Relaxed point defects in MgHgTe2 (R3m)

Each is one defect in a periodic cell, named by the atoms that it adds and removes. Nearby atoms may have rearranged, and its site needn't be the most stable one. Unless it was free, the lattice is the bulk crystal's, which may come from another functional.

P in place of one Te atom (Hg12Mg12PTe23, charge +1), relaxed in r2SCAN+rVV10:
48
Lattice="-9.197 2.6549 -7.4349 -2.2992 -9.2923 -7.4349 -11.4962 1.3275 7.4349" pbc="T T T"
Hg -10.874 -3.57 -11.519
Te -12.972 -5.56 -10.084
P -10.399 -5.479 -10.019
Mg -9.492 -5.348 -7.614
Mg -16.065 -1.438 -7.478
Mg -4.67 -5.219 -7.42
Mg -11.517 -1.296 -7.43
Mg -6.936 -1.254 -7.382
Mg -13.598 -5.451 -7.319
Mg -18.351 -5.345 -7.334
Mg -9.217 2.642 -7.333
Te -7.028 -6.603 -6.84
Te -9.214 -2.71 -6.736
Te -16.021 -6.626 -6.581
Te -18.433 -2.651 -6.607
Te -13.762 -2.74 -6.618
Te -11.513 1.331 -6.497
Te -11.43 -6.832 -6.323
Hg -7.392 -6.385 -4.116
Hg -9.115 -2.852 -3.929
Hg -17.873 -2.292 -3.905
Hg -16.19 -6.693 -3.752
Hg -13.732 -2.625 -3.788
Hg -4.603 -2.415 -3.824
Hg -16.053 1.317 -3.837
Hg -11.335 1.111 -3.627
Hg -7.19 1.72 -3.63
Hg -11.528 -6.714 -3.482
Te -16.051 -4.006 -2.786
Te -11.454 -3.993 -2.842
Te -6.771 -4.026 -2.84
Te -2.381 -3.852 -2.807
Te -9.084 -0.289 -2.78
Te -13.785 0.015 -2.791
Te -18.44 0.135 -2.763
Te -4.811 0.189 -2.817
Te -9.13 -8.03 -2.716
Mg -11.492 -3.91 -0.076
Mg -9.177 -0.082 -0.003
Mg -4.591 -0.052 -0.03
Mg -13.785 0.024 0
Te -13.812 -5.231 0.687
Te -6.865 -1.43 0.798
Te -16.119 -1.251 0.802
Te -11.51 -1.315 0.853
Te -18.393 2.711 0.948
Hg -11.566 -1.241 3.663
Te -11.596 1.336 4.748

P in place of one Te atom (Hg24Mg24PTe47, charge -1), relaxed in r2SCAN+rVV10:
96
Lattice="13.7954 7.9648 0 13.7954 -7.9648 0 -4.5985 5.3099 -14.8699" pbc="T T T"
Mg 9.198 -2.648 -14.861
Mg 11.488 1.323 -14.863
Mg 13.791 5.312 -14.859
Mg 2.303 9.286 -14.862
Mg 6.892 9.287 -14.852
Mg 11.499 9.285 -14.856
Mg 2.326 1.338 -14.835
Mg 6.869 1.343 -14.833
Mg 0.028 5.291 -14.84
Mg 4.601 5.277 -14.84
Mg 9.161 5.288 -14.827
Mg 18.393 5.343 -14.83
Te 4.598 0.009 -13.953
Te 9.187 0.006 -14.017
Te 13.791 -0.004 -14.035
Te -2.3 3.981 -14.034
Te 2.309 3.974 -13.962
Te 11.491 3.98 -14.028
Te 16.093 3.98 -14.033
Te 20.693 3.982 -14.032
Te 4.597 7.95 -14.017
Te 9.195 7.96 -14.026
Te 13.804 7.967 -14.022
Te 6.885 3.974 -13.945
Hg 13.817 -0.024 -11.175
Hg -2.263 3.975 -11.172
Hg 11.46 3.975 -11.168
Hg 16.105 4.017 -11.173
Hg 20.684 4.012 -11.172
Hg 9.173 7.94 -11.167
Hg 13.84 7.995 -11.151
Hg 9.151 0.03 -11.147
Hg 4.602 0.383 -11.071
Hg 2.639 3.799 -11.086
Hg 6.562 3.792 -11.055
Hg 4.598 7.913 -11.147
Te 6.825 -1.293 -10.256
Te 0.073 2.699 -10.257
Te 2.293 6.556 -10.256
Te 16.165 6.674 -10.255
Te 11.477 -1.317 -10.234
Te 18.394 2.635 -10.232
Te 9.129 2.7 -10.248
Te 13.796 2.655 -10.239
Te 6.901 6.561 -10.25
Te 11.515 6.648 -10.232
Te 9.199 10.619 -10.237
P 4.592 2.652 -10.119
Mg 4.594 2.652 -7.611
Mg 6.892 -1.318 -7.473
Mg 16.099 -1.339 -7.474
Mg 0.009 2.651 -7.477
Mg 9.183 2.651 -7.464
Mg 6.888 6.63 -7.466
Mg 16.096 6.646 -7.476
Mg 11.487 -1.326 -7.442
Mg 18.39 2.648 -7.442
Mg 13.791 2.652 -7.446
Mg 22.991 2.657 -7.443
Mg 11.501 6.642 -7.443
Te 9.184 -2.652 -6.596
Te 13.791 -2.657 -6.603
Te 2.315 1.336 -6.624
Te 6.874 1.336 -6.619
Te 11.487 1.332 -6.597
Te 16.087 1.315 -6.601
Te 20.693 1.32 -6.599
Te 4.595 5.286 -6.623
Te 9.198 5.312 -6.598
Te 13.802 5.309 -6.604
Te 18.391 5.308 -6.603
Te 11.501 9.299 -6.6
Hg 9.195 -2.651 -3.752
Hg 13.791 -2.656 -3.759
Hg 18.394 -2.666 -3.79
Hg 2.315 1.327 -3.79
Hg 6.894 1.326 -3.786
Hg 11.491 1.323 -3.754
Hg 16.089 1.318 -3.758
Hg 20.695 1.332 -3.754
Hg 25.294 1.338 -3.757
Hg 9.199 5.318 -3.754
Hg 13.8 5.313 -3.762
Hg 18.401 5.309 -3.76
Te 11.495 -3.978 -2.772
Te 16.097 -3.987 -2.793
Te 4.603 -0.004 -2.777
Te 9.189 0.006 -2.78
Te 13.79 -0.003 -2.765
Te 18.396 -0.013 -2.792
Te 22.996 0.006 -2.767
Te 6.899 3.979 -2.792
Te 11.502 3.982 -2.782
Te 16.098 3.976 -2.786
Te 20.694 3.982 -2.773
Te 13.806 7.971 -2.794
